Relaxed surfaces of MgCsTeBiO6 (P312)

Miller indices refer to the conventional cell with roughly a = 5.4 Å, c = 7.2 Å. A slab's termination, or an adsorbate's site, needn't be the most stable one. Unless it was free, the lattice is the bulk crystal's, which may come from another functional.

A (0001) slab (4 Bi, 4 Cs, 4 Mg, 24 O and 4 Te atoms), relaxed in r2SCAN+rVV10 with the first 14 atoms held:
40
Lattice="5.5931 0 0 0 9.6876 0 0 0 30.5793" pbc="T T F"
O 0.701 1.752 12.799
O 3.963 3.361 12.799
O 0.929 4.575 12.799
O 3.497 6.595 12.799
O 1.166 8.205 12.799
O 3.726 9.419 12.799
Cs 0 0 15.29
Cs 2.797 4.844 15.29
O 4.892 1.752 17.781
O 1.63 3.361 17.781
O 4.664 4.575 17.781
O 2.096 6.595 17.781
O 4.427 8.205 17.781
O 1.867 9.419 17.781
Cs 0.002 0.018 8.477
O 4.886 1.73 10.685
O 1.629 3.317 10.68
O 4.686 4.574 10.677
O 2.08 6.625 10.668
O 4.431 8.228 10.671
O 1.864 9.433 10.672
Mg 2.797 4.849 11.593
Te 0 3.23 11.735
Bi 0.002 6.436 11.738
Te 2.796 8.072 11.741
Bi 2.794 1.637 11.779
Mg 5.591 9.682 11.824
Bi 2.795 1.592 18.841
Te 0 3.229 18.839
Mg 2.799 4.838 18.755
Bi 0.003 6.481 18.8
Te 2.797 8.074 18.844
Mg -0.001 0.005 18.986
O 0.716 1.781 19.911
O 3.958 3.385 19.908
O 0.933 4.59 19.907
O 3.504 6.574 19.894
O 1.168 8.161 19.899
O 3.704 9.418 19.902
Cs 2.795 4.861 22.102

A (0001) slab (6 Bi, 6 Cs, 6 Mg, 36 O and 6 Te atoms), relaxed in r2SCAN+rVV10 with the first 22 atoms held:
60
Lattice="5.5931 0 0 0 9.6876 0 0 0 37.6789" pbc="T T F"
Cs 0 0 15.29
Cs 2.797 4.844 15.29
O 4.892 1.752 17.781
O 1.63 3.361 17.781
O 4.664 4.575 17.781
O 2.096 6.595 17.781
O 4.427 8.205 17.781
O 1.867 9.419 17.781
Mg 0 0 18.839
Bi 2.797 1.615 18.839
Te 0 3.229 18.839
Mg 2.797 4.844 18.839
Bi 0 6.458 18.839
Te 2.797 8.073 18.839
O 0.701 1.752 19.898
O 3.963 3.361 19.898
O 0.929 4.575 19.898
O 3.497 6.595 19.898
O 1.166 8.205 19.898
O 3.726 9.419 19.898
Cs 0 0 22.389
Cs 2.797 4.844 22.389
Cs 0.783 1.254 8.655
O 4.693 4.389 10.48
O 2.247 6.738 10.463
O 4.418 8.472 10.636
O 1.65 3.006 10.829
O 4.672 1.7 10.957
O 1.908 9.684 10.969
Bi 0.03 6.489 11.171
Mg 2.854 4.872 11.527
Te 2.853 8.087 11.714
Te 5.535 3.264 11.788
Mg 5.536 9.677 11.856
Bi 2.768 1.643 12.32
O 0.925 4.8 12.497
O 3.714 6.548 12.535
O 1.12 7.947 12.633
O 3.95 3.633 12.821
O 0.52 1.891 13.044
O 3.725 9.257 12.988
O 2.277 6.735 24.635
O 4.664 4.413 24.691
O 4.44 8.477 24.858
O 1.676 3.103 25.046
O 4.675 1.705 25.144
O 1.871 9.644 25.182
Bi 0.029 6.487 25.358
Mg 2.854 4.833 25.823
Te 2.854 8.108 25.891
Te 5.536 3.243 25.964
Mg 5.536 0.028 26.152
Bi 2.767 1.645 26.508
O 0.889 4.84 26.71
O 3.718 6.544 26.722
O 1.147 7.85 26.85
O 3.972 3.628 27.043
O 0.55 1.894 27.216
O 3.697 9.233 27.199
Cs 2.013 6.098 29.024

A (11-22) slab (5 Bi, 5 Cs, 5 Mg, 30 O and 5 Te atoms), relaxed in r2SCAN+rVV10 with the first 10 atoms held:
50
Lattice="9.0381 0 0 0 9.6876 0 0 0 25.6891" pbc="T T F"
O 0.177 6.327 12.584
O 2.996 3.092 12.74
Cs 6.25 0 12.845
O 0.324 0.269 12.77
Te 1.731 1.615 12.845
Mg 1.731 4.844 12.845
Bi 1.731 8.073 12.845
O 3.137 0.269 12.919
O 0.465 3.092 12.949
O 3.284 6.327 13.106
O 8.264 3.029 8.325
Bi 7.268 7.779 8.285
O 5.99 6.209 8.483
O 5.942 0.152 8.68
O 8.606 0.385 8.714
Mg 7.061 4.622 8.745
O 8.894 6.254 8.734
Cs 3.007 9.666 8.688
Te 7.124 1.585 8.939
O 5.809 2.92 8.949
Bi 0.338 3.248 10.455
O 7.688 7.849 10.519
Te 0.023 6.431 10.631
O 1.218 7.969 10.565
O 7.814 4.915 10.693
Mg 0 9.671 10.678
O 7.616 1.625 10.769
O 1.53 5.191 10.768
O 1.645 1.394 10.921
Cs 4.672 4.886 10.947
Cs 7.827 4.886 14.742
O 1.817 1.394 14.768
O 4.884 1.625 14.92
O 1.931 5.191 14.922
O 4.685 4.915 14.996
Mg 3.461 9.671 15.011
Te 3.438 6.431 15.059
O 2.243 7.969 15.124
Bi 3.123 3.248 15.234
O 4.811 7.849 15.17
O 6.69 2.92 16.741
Te 5.375 1.585 16.75
Mg 5.439 4.622 16.944
O 6.558 0.152 17.009
O 3.894 0.385 16.976
O 3.605 6.254 16.955
Cs 0.454 9.666 17.001
O 6.509 6.209 17.206
O 4.235 3.029 17.364
Bi 5.231 7.779 17.404

A (11-22) slab (8 Bi, 8 Cs, 8 Mg, 48 O and 8 Te atoms), relaxed in r2SCAN+rVV10 with the first 26 atoms held:
80
Lattice="9.0381 0 0 0 9.6876 0 0 0 32.2794" pbc="T T F"
O 3.137 0.269 12.919
O 0.465 3.092 12.949
O 3.284 6.327 13.106
O 1.908 1.483 14.78
O 4.727 7.936 14.937
Mg 3.461 0 15.041
Bi 3.461 3.229 15.041
Cs 7.98 4.844 15.041
O 2.054 5.113 14.967
Te 3.461 6.458 15.041
O 4.868 5.113 15.116
O 2.196 7.936 15.146
O 5.015 1.483 15.302
O 3.638 6.327 16.977
O 6.457 3.092 17.133
Cs 0.673 0 17.238
O 3.785 0.269 17.163
Te 5.192 1.615 17.238
Mg 5.192 4.844 17.238
Bi 5.192 8.073 17.238
O 6.599 0.269 17.313
O 3.926 3.092 17.343
O 6.745 6.327 17.499
O 5.369 1.483 19.174
O 8.188 7.936 19.33
O 5.516 5.113 19.36
Bi 7.223 7.921 8.191
O 8.243 3.18 8.389
O 5.935 6.348 8.376
O 5.918 0.305 8.53
Cs 2.975 0.186 8.711
O 8.568 0.528 8.691
Mg 7.047 4.79 8.75
O 8.757 6.301 8.83
Te 7.09 1.724 8.914
O 5.77 3.057 8.935
O 7.488 8.06 10.383
Bi 0.172 3.389 10.627
Cs 4.391 5.132 10.617
O 1.049 8.085 10.563
Mg 8.96 0.103 10.651
Te 8.794 6.622 10.722
O 7.538 1.712 10.774
O 7.608 5.056 10.785
O 1.549 1.48 10.937
O 1.258 5.409 11.107
O 8.685 6.907 12.609
O 3.006 3.091 12.735
O 0.338 0.252 12.825
Bi 1.648 8.078 12.82
Te 1.737 1.602 12.852
Mg 1.854 4.795 12.924
Cs 6.331 9.514 12.958
Cs 2.322 4.67 19.321
Te 6.916 6.446 19.427
Mg 6.799 9.639 19.355
Bi 7.005 3.234 19.459
O 8.315 5.096 19.454
O 5.647 7.935 19.544
O 9.006 2.063 19.67
O 7.395 0.565 21.173
O 7.104 6.324 21.342
O 1.045 0.212 21.494
O 1.115 6.556 21.505
Te 8.897 1.779 21.558
Mg 8.731 4.946 21.628
Cs 4.262 0.288 21.662
O 7.604 3.241 21.716
Bi 8.481 8.232 21.652
O 1.165 3.216 21.897
O 2.883 7.9 23.344
O 8.935 1.457 23.45
Te 1.563 6.568 23.365
Mg 1.606 9.634 23.53
Cs 5.678 5.03 23.568
O 0.085 5.372 23.589
O 2.735 5.149 23.749
O 2.718 1.504 23.903
O 0.41 8.024 23.89
Bi 1.43 3.077 24.088
